Relaxed structures from a DFT study of Ir on Rh's site at the coherent twin boundary on (111) in Rh (Fm-3m)

They can include metastable forms and reference structures, such as a clean host or a free molecule. Learned potentials proposed many of the starting structures, and made any amorphous part.

A guest at one site (IrRh191), relaxed in r2SCAN:
192
Lattice="8.0634 -4.6554 0 0 9.3109 0 0 0 35.1183" pbc="T T T"
Rh 0 0 -0.002
Rh 2.688 0 -0.003
Rh 5.376 0 -0.002
Rh 1.344 2.328 -0.003
Rh 4.032 2.328 -0.003
Rh 2.688 4.656 -0.002
Rh 5.376 -3.104 2.192
Rh 1.344 -0.776 2.193
Rh 4.031 -0.776 2.193
Rh 6.718 -0.775 2.19
Rh 0 1.552 2.193
Rh 2.688 1.552 2.193
Rh 5.375 1.552 2.193
Rh 1.344 3.879 2.193
Rh 4.032 3.879 2.193
Rh 6.721 3.88 2.19
Rh 0 6.207 2.192
Rh 2.688 6.206 2.19
Rh 6.719 -3.88 4.388
Rh 2.688 -1.552 4.388
Rh 5.376 -1.552 4.388
Rh 1.344 0.776 4.39
Rh 4.032 0.776 4.39
Rh 6.72 0.776 4.388
Rh 0 3.104 4.388
Rh 2.688 3.104 4.39
Rh 5.376 3.104 4.388
Rh 1.344 5.432 4.388
Rh 4.032 5.432 4.388
Rh 0 7.759 4.388
Rh 4.032 -2.327 6.576
Rh 6.72 -2.328 6.576
Rh 2.688 0.003 6.582
Rh 5.382 -0.003 6.573
Rh 1.347 2.326 6.582
Rh 4.029 2.326 6.582
Rh 6.719 2.327 6.576
Rh 0.001 4.656 6.576
Rh 2.688 4.662 6.573
Rh 5.375 4.656 6.576
Rh 8.057 4.652 6.573
Rh 1.343 6.983 6.576
Rh 5.376 -3.104 8.777
Rh 1.344 -0.773 8.777
Rh 4.031 -0.773 8.777
Rh 6.721 -0.777 8.777
Rh 0.003 1.551 8.777
Ir 2.688 1.552 8.777
Rh 5.373 1.551 8.777
Rh 1.346 3.878 8.777
Rh 4.03 3.878 8.777
Rh 6.718 3.879 8.777
Rh 0 6.207 8.777
Rh 2.688 6.209 8.777
Rh 4.032 -2.327 10.978
Rh 6.72 -2.328 10.978
Rh 2.688 0.003 10.972
Rh 5.382 -0.003 10.982
Rh 1.347 2.326 10.972
Rh 4.029 2.326 10.972
Rh 6.719 2.327 10.978
Rh 0.001 4.656 10.978
Rh 2.688 4.662 10.982
Rh 5.375 4.656 10.978
Rh 8.057 4.652 10.982
Rh 1.343 6.983 10.978
Rh 6.719 -3.88 13.166
Rh 2.688 -1.552 13.167
Rh 5.376 -1.552 13.166
Rh 1.344 0.776 13.165
Rh 4.032 0.776 13.165
Rh 6.72 0.776 13.166
Rh 0 3.104 13.167
Rh 2.688 3.104 13.165
Rh 5.376 3.104 13.167
Rh 1.344 5.432 13.166
Rh 4.032 5.432 13.166
Rh 0 7.759 13.166
Rh 5.376 -3.104 15.362
Rh 1.344 -0.776 15.362
Rh 4.031 -0.776 15.362
Rh 6.718 -0.775 15.365
Rh 0 1.552 15.362
Rh 2.688 1.552 15.362
Rh 5.375 1.552 15.362
Rh 1.344 3.879 15.362
Rh 4.032 3.879 15.362
Rh 6.721 3.88 15.365
Rh 0 6.207 15.362
Rh 2.688 6.206 15.365
Rh 4.032 -2.328 17.558
Rh 6.72 -2.328 17.558
Rh 0 0 17.557
Rh 2.688 0 17.557
Rh 5.376 0 17.557
Rh 1.344 2.328 17.557
Rh 4.032 2.328 17.557
Rh 6.719 2.328 17.558
Rh 0 4.655 17.558
Rh 2.688 4.656 17.557
Rh 5.375 4.655 17.558
Rh 1.344 6.983 17.558
Rh 6.72 -3.88 19.753
Rh 2.688 -1.552 19.753
Rh 5.376 -1.552 19.753
Rh 1.344 0.776 19.752
Rh 4.032 0.776 19.752
Rh 6.719 0.776 19.753
Rh 0 3.104 19.753
Rh 2.688 3.104 19.752
Rh 5.375 3.104 19.753
Rh 1.344 5.431 19.753
Rh 4.032 5.431 19.753
Rh 0 7.759 19.753
Rh 5.376 -3.104 21.949
Rh 1.344 -0.776 21.949
Rh 4.032 -0.776 21.949
Rh 6.72 -0.776 21.949
Rh 0 1.552 21.949
Rh 2.688 1.552 21.95
Rh 5.376 1.552 21.949
Rh 1.344 3.879 21.949
Rh 4.032 3.879 21.949
Rh 6.72 3.88 21.949
Rh 0 6.207 21.949
Rh 2.688 6.207 21.949
Rh 4.032 -2.328 24.137
Rh 6.72 -2.328 24.137
Rh 0 0 24.136
Rh 2.688 0 24.137
Rh 5.376 0 24.136
Rh 1.344 2.328 24.137
Rh 4.032 2.328 24.137
Rh 6.719 2.328 24.137
Rh 0 4.655 24.137
Rh 2.688 4.655 24.136
Rh 5.376 4.655 24.137
Rh 1.344 6.983 24.137
Rh 6.719 -3.88 26.336
Rh 2.688 -1.552 26.336
Rh 5.376 -1.552 26.336
Rh 1.344 0.776 26.336
Rh 4.032 0.776 26.336
Rh 6.72 0.776 26.336
Rh 0 3.104 26.336
Rh 2.688 3.104 26.336
Rh 5.376 3.104 26.336
Rh 1.344 5.431 26.336
Rh 4.032 5.431 26.336
Rh 0 7.759 26.336
Rh 4.032 -2.328 28.536
Rh 6.72 -2.328 28.536
Rh 0 0 28.537
Rh 2.688 0 28.536
Rh 5.376 0 28.537
Rh 1.344 2.328 28.536
Rh 4.032 2.328 28.536
Rh 6.719 2.328 28.536
Rh 0 4.655 28.536
Rh 2.688 4.655 28.537
Rh 5.376 4.655 28.536
Rh 1.344 6.983 28.536
Rh 5.376 -3.104 30.724
Rh 1.344 -0.776 30.724
Rh 4.032 -0.776 30.724
Rh 6.72 -0.776 30.724
Rh 0 1.552 30.724
Rh 2.688 1.552 30.723
Rh 5.376 1.552 30.724
Rh 1.344 3.879 30.724
Rh 4.032 3.879 30.724
Rh 6.72 3.88 30.724
Rh 0 6.207 30.724
Rh 2.688 6.207 30.724
Rh 6.72 -3.88 32.92
Rh 2.688 -1.552 32.92
Rh 5.376 -1.552 32.92
Rh 1.344 0.776 32.92
Rh 4.032 0.776 32.92
Rh 6.719 0.776 32.92
Rh 0 3.104 32.92
Rh 2.688 3.104 32.92
Rh 5.375 3.104 32.92
Rh 1.344 5.431 32.92
Rh 4.032 5.431 32.92
Rh 0 7.759 32.92
Rh 4.032 -2.328 35.115
Rh 6.72 -2.328 35.115
Rh 6.719 2.328 35.115
Rh 0 4.655 35.115
Rh 5.375 4.655 35.115
Rh 1.344 6.983 35.115

A guest at one site (IrRh191), relaxed in r2SCAN:
192
Lattice="8.0634 -4.6554 0 0 9.3109 0 0 0 35.1183" pbc="T T T"
Rh 6.719 -2.328 -0.003
Rh 0 0 -0.003
Rh 2.688 0 -0.003
Rh 5.376 0 -0.003
Rh 1.344 2.327 -0.003
Rh 6.72 2.328 -0.003
Rh 2.688 4.655 -0.003
Rh 5.376 4.656 -0.003
Rh 1.343 6.983 -0.003
Rh 5.375 -3.103 2.19
Rh 1.344 -0.776 2.193
Rh 4.032 -0.776 2.192
Rh 6.72 -0.776 2.192
Rh 0 1.552 2.193
Rh 2.689 1.552 2.19
Rh 5.376 1.552 2.192
Rh 1.344 3.88 2.192
Rh 4.032 3.879 2.192
Rh 6.72 3.88 2.193
Rh 0 6.206 2.19
Rh 2.688 6.207 2.192
Rh 6.722 -3.881 4.394
Rh 2.693 -1.555 4.385
Rh 5.376 -1.552 4.389
Rh 1.341 0.774 4.394
Rh 4.032 0.775 4.389
Rh 6.719 0.776 4.389
Rh 0 3.11 4.385
Rh 2.687 3.104 4.389
Rh 5.37 3.101 4.385
Rh 1.344 5.432 4.389
Rh 4.032 5.431 4.389
Rh 0 7.762 4.394
Rh 4.032 -2.328 6.576
Rh 6.721 -2.331 6.577
Ir 0 0 6.581
Rh 2.684 0 6.577
Rh 5.376 0 6.578
Rh 1.342 2.325 6.577
Rh 4.031 2.328 6.576
Rh 6.721 2.331 6.577
Rh 0 4.656 6.576
Rh 2.688 4.655 6.578
Rh 5.379 4.655 6.577
Rh 1.342 6.986 6.577
Rh 5.371 -3.101 8.782
Rh 1.345 -0.777 8.774
Rh 4.032 -0.776 8.777
Rh 6.719 -0.776 8.777
Rh 0 1.553 8.774
Rh 2.692 1.554 8.782
Rh 5.376 1.551 8.777
Rh 1.344 3.88 8.777
Rh 4.031 3.88 8.777
Rh 6.718 3.879 8.774
Rh 0 6.202 8.782
Rh 2.688 6.207 8.777
Rh 4.031 -2.327 10.979
Rh 6.719 -2.328 10.978
Rh 0 0 10.982
Rh 2.687 0.001 10.978
Rh 5.376 0 10.979
Rh 1.344 2.327 10.978
Rh 4.033 2.328 10.979
Rh 6.72 2.328 10.978
Rh 0 4.654 10.979
Rh 2.688 4.655 10.979
Rh 5.376 4.656 10.978
Rh 1.343 6.983 10.978
Rh 6.719 -3.879 13.166
Rh 2.688 -1.552 13.165
Rh 5.375 -1.552 13.167
Rh 1.344 0.776 13.166
Rh 4.032 0.776 13.167
Rh 6.72 0.775 13.167
Rh 0 3.103 13.165
Rh 2.688 3.104 13.167
Rh 5.376 3.104 13.165
Rh 1.344 5.431 13.167
Rh 4.031 5.432 13.167
Rh 0 7.759 13.166
Rh 5.376 -3.104 15.362
Rh 1.344 -0.776 15.362
Rh 4.032 -0.776 15.362
Rh 6.72 -0.776 15.362
Rh 0 1.552 15.362
Rh 2.688 1.552 15.362
Rh 5.376 1.552 15.362
Rh 1.344 3.879 15.362
Rh 4.032 3.88 15.362
Rh 6.72 3.88 15.362
Rh 0 6.207 15.362
Rh 2.688 6.207 15.362
Rh 4.032 -2.328 17.558
Rh 6.72 -2.328 17.557
Rh 0 0 17.558
Rh 2.688 0 17.557
Rh 5.376 0 17.558
Rh 1.344 2.328 17.557
Rh 4.032 2.328 17.558
Rh 6.72 2.328 17.557
Rh 0 4.655 17.558
Rh 2.688 4.655 17.558
Rh 5.376 4.655 17.557
Rh 1.344 6.983 17.557
Rh 6.72 -3.88 19.753
Rh 2.688 -1.552 19.753
Rh 5.376 -1.552 19.753
Rh 1.344 0.776 19.753
Rh 4.032 0.776 19.753
Rh 6.72 0.776 19.753
Rh 0 3.104 19.753
Rh 2.688 3.104 19.753
Rh 5.376 3.104 19.753
Rh 1.344 5.431 19.753
Rh 4.032 5.431 19.753
Rh 0 7.759 19.753
Rh 5.376 -3.104 21.949
Rh 1.344 -0.776 21.949
Rh 4.032 -0.776 21.949
Rh 6.72 -0.776 21.949
Rh 0 1.552 21.949
Rh 2.688 1.552 21.949
Rh 5.376 1.552 21.949
Rh 1.344 3.88 21.949
Rh 4.032 3.88 21.949
Rh 6.72 3.88 21.949
Rh 0 6.207 21.949
Rh 2.688 6.207 21.949
Rh 4.032 -2.328 24.136
Rh 6.719 -2.328 24.136
Rh 0 0 24.136
Rh 2.688 0 24.136
Rh 5.376 0 24.136
Rh 1.344 2.328 24.136
Rh 4.032 2.328 24.136
Rh 6.72 2.328 24.136
Rh 0 4.655 24.136
Rh 2.688 4.655 24.136
Rh 5.376 4.655 24.136
Rh 1.344 6.983 24.136
Rh 6.72 -3.88 26.336
Rh 2.688 -1.552 26.336
Rh 5.376 -1.552 26.336
Rh 1.344 0.776 26.336
Rh 4.032 0.776 26.336
Rh 6.72 0.776 26.336
Rh 0 3.104 26.336
Rh 2.688 3.104 26.336
Rh 5.376 3.104 26.336
Rh 1.344 5.431 26.336
Rh 4.032 5.431 26.336
Rh 0 7.759 26.336
Rh 4.032 -2.328 28.536
Rh 6.72 -2.328 28.536
Rh 0 0 28.536
Rh 2.688 0 28.536
Rh 5.376 0 28.536
Rh 1.344 2.328 28.536
Rh 4.032 2.328 28.536
Rh 6.72 2.328 28.536
Rh 0 4.655 28.536
Rh 2.688 4.655 28.536
Rh 5.376 4.655 28.536
Rh 1.344 6.983 28.536
Rh 5.376 -3.104 30.723
Rh 1.344 -0.776 30.724
Rh 4.032 -0.776 30.723
Rh 6.72 -0.776 30.723
Rh 0 1.552 30.724
Rh 2.688 1.552 30.723
Rh 5.376 1.552 30.723
Rh 1.344 3.88 30.723
Rh 4.032 3.879 30.723
Rh 6.72 3.88 30.724
Rh 0 6.207 30.723
Rh 2.688 6.207 30.723
Rh 6.72 -3.88 32.92
Rh 2.688 -1.552 32.92
Rh 5.376 -1.552 32.919
Rh 1.344 0.776 32.92
Rh 4.032 0.776 32.919
Rh 6.72 0.776 32.919
Rh 0 3.104 32.92
Rh 2.688 3.104 32.919
Rh 5.375 3.103 32.92
Rh 1.344 5.431 32.919
Rh 4.032 5.431 32.919
Rh 0 7.759 32.92
Rh 4.031 -2.327 35.113
Rh 4.033 2.328 35.113
Rh 0 4.654 35.113

A guest at one site (IrRh191), relaxed in r2SCAN:
192
Lattice="8.0634 -4.6554 0 0 9.3109 0 0 0 35.1183" pbc="T T T"
Rh 4.032 -2.328 -0.003
Rh 0 0 -0.003
Rh 2.688 0 -0.003
Rh 5.376 0 -0.003
Rh 1.344 2.328 -0.003
Rh 6.719 2.328 -0.003
Rh 0 4.655 -0.003
Rh 2.688 4.655 -0.003
Rh 5.376 4.655 -0.003
Rh 5.376 -3.104 2.193
Rh 1.344 -0.773 2.197
Rh 4.037 -0.779 2.189
Rh 6.72 -0.776 2.193
Rh 0.002 1.55 2.197
Rh 2.685 1.55 2.197
Rh 5.376 1.551 2.193
Rh 1.344 3.885 2.189
Rh 4.031 3.88 2.193
Rh 6.714 3.877 2.189
Rh 0 6.207 2.193
Rh 2.688 6.207 2.193
Rh 6.723 -3.879 4.39
Rh 5.376 -1.552 4.39
Rh 2.686 -1.549 4.39
Ir 1.344 0.776 4.39
Rh 4.028 0.776 4.39
Rh 6.72 0.776 4.389
Rh 0.002 3.101 4.39
Rh 2.686 3.101 4.39
Rh 5.376 3.104 4.39
Rh 1.344 5.431 4.39
Rh 4.032 5.431 4.389
Rh 0.002 7.762 4.39
Rh 4.031 -2.328 6.577
Rh 6.715 -2.325 6.582
Rh 0.002 0.001 6.574
Rh 2.686 0.001 6.574
Rh 5.376 0.001 6.577
Rh 1.344 2.325 6.574
Rh 4.037 2.331 6.582
Rh 6.72 2.327 6.577
Rh -0.001 4.655 6.577
Rh 2.688 4.655 6.577
Rh 5.376 4.656 6.577
Rh 1.344 6.977 6.582
Rh 5.376 -3.104 8.779
Rh 1.344 -0.775 8.777
Rh 4.034 -0.777 8.78
Rh 6.72 -0.776 8.779
Rh 0 1.552 8.777
Rh 2.687 1.552 8.777
Rh 5.376 1.552 8.779
Rh 1.344 3.882 8.78
Rh 4.032 3.88 8.779
Rh 6.718 3.878 8.78
Rh 0 6.207 8.779
Rh 2.688 6.207 8.779
Rh 4.032 -2.328 10.979
Rh 6.72 -2.328 10.979
Rh 0 0 10.977
Rh 2.688 0 10.977
Rh 5.376 0 10.979
Rh 1.344 2.328 10.977
Rh 4.032 2.328 10.979
Rh 6.72 2.327 10.979
Rh 0 4.656 10.979
Rh 2.688 4.656 10.979
Rh 5.375 4.656 10.979
Rh 1.344 6.983 10.979
Rh 6.72 -3.88 13.166
Rh 2.688 -1.552 13.166
Rh 5.376 -1.552 13.166
Rh 1.344 0.776 13.165
Rh 4.031 0.776 13.166
Rh 6.72 0.776 13.165
Rh 0 3.103 13.166
Rh 2.688 3.103 13.166
Rh 5.376 3.104 13.166
Rh 1.344 5.431 13.166
Rh 4.032 5.431 13.165
Rh 0 7.759 13.166
Rh 5.376 -3.104 15.362
Rh 1.344 -0.776 15.362
Rh 4.032 -0.776 15.362
Rh 6.72 -0.776 15.362
Rh 0 1.552 15.362
Rh 2.688 1.552 15.362
Rh 5.376 1.552 15.362
Rh 1.344 3.88 15.362
Rh 4.032 3.88 15.362
Rh 6.72 3.88 15.362
Rh 0 6.207 15.362
Rh 2.688 6.207 15.362
Rh 4.032 -2.328 17.557
Rh 6.72 -2.328 17.558
Rh 0 0 17.557
Rh 2.688 0 17.557
Rh 5.376 0 17.557
Rh 1.344 2.328 17.557
Rh 4.032 2.328 17.558
Rh 6.72 2.328 17.557
Rh 0 4.655 17.557
Rh 2.688 4.655 17.557
Rh 5.376 4.655 17.557
Rh 1.344 6.983 17.558
Rh 6.72 -3.88 19.753
Rh 2.688 -1.552 19.753
Rh 5.376 -1.552 19.753
Rh 1.344 0.776 19.753
Rh 4.032 0.776 19.753
Rh 6.72 0.776 19.752
Rh 0 3.104 19.753
Rh 2.688 3.104 19.753
Rh 5.376 3.104 19.753
Rh 1.344 5.431 19.753
Rh 4.032 5.431 19.752
Rh 0 7.759 19.753
Rh 5.376 -3.104 21.949
Rh 1.344 -0.776 21.949
Rh 4.032 -0.776 21.949
Rh 6.72 -0.776 21.949
Rh 0 1.552 21.949
Rh 2.688 1.552 21.949
Rh 5.376 1.552 21.949
Rh 1.344 3.88 21.949
Rh 4.032 3.88 21.949
Rh 6.72 3.88 21.949
Rh 0 6.207 21.949
Rh 2.688 6.207 21.949
Rh 4.032 -2.328 24.136
Rh 6.72 -2.328 24.136
Rh 0 0 24.136
Rh 2.688 0 24.136
Rh 5.376 0 24.136
Rh 1.344 2.328 24.136
Rh 4.032 2.328 24.136
Rh 6.72 2.328 24.136
Rh 0 4.655 24.136
Rh 2.688 4.655 24.136
Rh 5.376 4.655 24.136
Rh 1.344 6.983 24.136
Rh 6.72 -3.879 26.336
Rh 2.688 -1.552 26.336
Rh 5.376 -1.552 26.336
Rh 1.344 0.776 26.336
Rh 4.032 0.776 26.336
Rh 6.72 0.776 26.336
Rh 0 3.104 26.336
Rh 2.688 3.104 26.336
Rh 5.376 3.104 26.336
Rh 1.344 5.431 26.336
Rh 4.032 5.431 26.336
Rh 0 7.759 26.336
Rh 4.032 -2.328 28.536
Rh 6.72 -2.328 28.536
Rh 0 0 28.536
Rh 2.688 0 28.536
Rh 5.376 0 28.536
Rh 1.344 2.328 28.536
Rh 4.032 2.328 28.536
Rh 6.72 2.328 28.536
Rh 0 4.655 28.536
Rh 2.688 4.655 28.536
Rh 5.376 4.655 28.536
Rh 1.344 6.983 28.536
Rh 5.376 -3.104 30.723
Rh 1.344 -0.776 30.723
Rh 4.032 -0.776 30.724
Rh 6.72 -0.776 30.723
Rh 0 1.552 30.723
Rh 2.688 1.552 30.723
Rh 5.376 1.552 30.723
Rh 1.344 3.88 30.724
Rh 4.032 3.88 30.723
Rh 6.719 3.879 30.724
Rh 0 6.207 30.723
Rh 2.688 6.207 30.723
Rh 6.72 -3.879 32.92
Rh 2.687 -1.552 32.92
Rh 5.375 -1.551 32.918
Rh 1.344 0.776 32.92
Rh 4.031 0.776 32.92
Rh 6.72 0.776 32.92
Rh 0 3.103 32.92
Rh 2.688 3.103 32.92
Rh 5.377 3.104 32.918
Rh 1.344 5.43 32.918
Rh 4.032 5.431 32.92
Rh 0 7.759 32.92
Rh 6.718 -2.327 35.113
Rh 4.033 2.328 35.113
Rh 1.344 6.982 35.113

A guest at one site (IrRh191), relaxed in r2SCAN:
192
Lattice="8.0634 -4.6554 0 0 9.3109 0 0 0 35.1183" pbc="T T T"
Rh 4.032 -2.327 -0.002
Rh 6.719 -2.328 -0.002
Rh 2.688 0.003 0.001
Rh 1.346 2.326 0.001
Rh 4.03 2.326 0.001
Rh 6.72 2.327 -0.002
Rh 0 4.656 -0.002
Rh 5.375 4.656 -0.002
Rh 1.343 6.983 -0.002
Rh 5.376 -3.104 2.193
Rh 1.346 -0.773 2.193
Rh 4.03 -0.773 2.193
Rh 6.719 -0.776 2.193
Rh 0.003 1.552 2.193
Ir 2.688 1.552 2.193
Rh 5.372 1.552 2.193
Rh 1.346 3.876 2.193
Rh 4.03 3.876 2.193
Rh 6.72 3.88 2.193
Rh 0 6.207 2.193
Rh 2.688 6.207 2.193
Rh 6.72 -3.879 4.39
Rh 5.375 -1.552 4.39
Rh 8.058 -1.549 4.394
Rh 1.346 0.777 4.386
Rh 4.029 0.777 4.386
Rh 6.72 0.776 4.39
Rh 2.688 3.101 4.386
Rh 5.381 3.107 4.394
Rh 1.343 5.431 4.39
Rh 4.032 5.431 4.39
Rh 0.001 7.759 4.39
Rh 2.688 7.753 4.394
Rh 4.032 -2.328 6.578
Rh 6.719 -2.328 6.578
Rh -0.001 0 6.58
Rh 2.688 0 6.578
Rh 5.376 0 6.58
Rh 1.344 2.328 6.578
Rh 4.032 2.328 6.578
Rh 6.72 2.328 6.578
Rh 0 4.655 6.578
Rh 2.688 4.656 6.58
Rh 5.376 4.655 6.578
Rh 1.344 6.983 6.578
Rh 5.376 -3.104 8.778
Rh 1.344 -0.776 8.778
Rh 4.032 -0.776 8.778
Rh 6.72 -0.776 8.78
Rh 0 1.552 8.778
Rh 2.688 1.552 8.778
Rh 5.376 1.552 8.778
Rh 1.344 3.88 8.778
Rh 4.032 3.88 8.778
Rh 6.719 3.879 8.78
Rh 0 6.207 8.778
Rh 2.688 6.208 8.78
Rh 4.032 -2.327 10.978
Rh 6.72 -2.328 10.978
Rh 0 0 10.979
Rh 2.688 0 10.978
Rh 5.376 0 10.979
Rh 1.344 2.328 10.978
Rh 4.032 2.328 10.978
Rh 6.719 2.328 10.978
Rh 0 4.655 10.978
Rh 2.688 4.656 10.979
Rh 5.375 4.655 10.978
Rh 1.344 6.983 10.978
Rh 6.72 -3.88 13.166
Rh 2.688 -1.552 13.166
Rh 5.376 -1.552 13.166
Rh 1.344 0.776 13.166
Rh 4.032 0.776 13.166
Rh 6.719 0.776 13.166
Rh 0 3.104 13.166
Rh 2.688 3.104 13.166
Rh 5.376 3.104 13.166
Rh 1.344 5.431 13.166
Rh 4.032 5.431 13.166
Rh 0 7.759 13.166
Rh 5.376 -3.104 15.362
Rh 1.344 -0.776 15.362
Rh 4.032 -0.776 15.362
Rh 6.72 -0.776 15.362
Rh 0 1.552 15.362
Rh 2.688 1.552 15.362
Rh 5.376 1.552 15.362
Rh 1.344 3.88 15.362
Rh 4.032 3.88 15.362
Rh 6.719 3.879 15.362
Rh 0 6.207 15.362
Rh 2.688 6.207 15.362
Rh 4.032 -2.328 17.557
Rh 6.72 -2.328 17.557
Rh 0 0 17.557
Rh 2.688 0 17.557
Rh 5.376 0 17.557
Rh 1.344 2.328 17.557
Rh 4.032 2.328 17.557
Rh 6.72 2.328 17.557
Rh 0 4.655 17.557
Rh 2.688 4.655 17.557
Rh 5.376 4.655 17.557
Rh 1.344 6.983 17.557
Rh 6.72 -3.879 19.752
Rh 2.688 -1.552 19.752
Rh 5.376 -1.552 19.752
Rh 1.344 0.776 19.752
Rh 4.032 0.776 19.752
Rh 6.72 0.776 19.752
Rh 0 3.104 19.752
Rh 2.688 3.104 19.752
Rh 5.376 3.104 19.752
Rh 1.344 5.431 19.752
Rh 4.032 5.431 19.752
Rh 0 7.759 19.752
Rh 5.376 -3.104 21.949
Rh 1.344 -0.776 21.949
Rh 4.032 -0.776 21.949
Rh 6.719 -0.776 21.949
Rh 0 1.552 21.949
Rh 2.688 1.552 21.949
Rh 5.376 1.552 21.949
Rh 1.344 3.88 21.949
Rh 4.032 3.88 21.949
Rh 6.72 3.88 21.949
Rh 0 6.207 21.949
Rh 2.688 6.207 21.949
Rh 4.032 -2.328 24.136
Rh 6.72 -2.328 24.136
Rh 0 0 24.136
Rh 2.688 0 24.136
Rh 5.376 0 24.136
Rh 1.344 2.328 24.136
Rh 4.032 2.328 24.136
Rh 6.719 2.328 24.136
Rh 0 4.655 24.136
Rh 2.688 4.655 24.136
Rh 5.376 4.655 24.136
Rh 1.344 6.983 24.136
Rh 6.72 -3.88 26.336
Rh 2.688 -1.552 26.335
Rh 5.376 -1.552 26.336
Rh 1.344 0.776 26.336
Rh 4.032 0.776 26.336
Rh 6.719 0.776 26.336
Rh 0 3.104 26.335
Rh 2.688 3.103 26.336
Rh 5.375 3.104 26.335
Rh 1.344 5.431 26.336
Rh 4.032 5.431 26.336
Rh 0 7.759 26.336
Rh 4.032 -2.328 28.535
Rh 6.72 -2.328 28.535
Rh 0 0 28.536
Rh 2.688 0 28.536
Rh 5.376 0 28.536
Rh 1.344 2.328 28.536
Rh 4.032 2.328 28.536
Rh 6.72 2.328 28.535
Rh 0 4.655 28.535
Rh 2.688 4.656 28.536
Rh 5.376 4.655 28.535
Rh 1.344 6.983 28.535
Rh 5.376 -3.104 30.723
Rh 1.344 -0.776 30.723
Rh 4.031 -0.776 30.723
Rh 6.719 -0.775 30.721
Rh 0 1.552 30.723
Rh 2.688 1.552 30.723
Rh 5.375 1.552 30.723
Rh 1.344 3.879 30.723
Rh 4.032 3.879 30.723
Rh 6.72 3.88 30.721
Rh 0 6.207 30.723
Rh 2.688 6.206 30.721
Rh 6.72 -3.88 32.919
Rh 5.376 -1.552 32.919
Rh 8.062 -1.551 32.918
Rh 1.344 0.776 32.92
Rh 4.032 0.776 32.92
Rh 6.72 0.776 32.919
Rh 2.688 3.104 32.92
Rh 5.377 3.104 32.918
Rh 1.344 5.431 32.919
Rh 4.032 5.431 32.919
Rh 0 7.759 32.919
Rh 2.688 7.758 32.918
Rh 5.381 -0.003 35.112
Rh 2.688 4.661 35.112
Rh 8.058 4.653 35.112
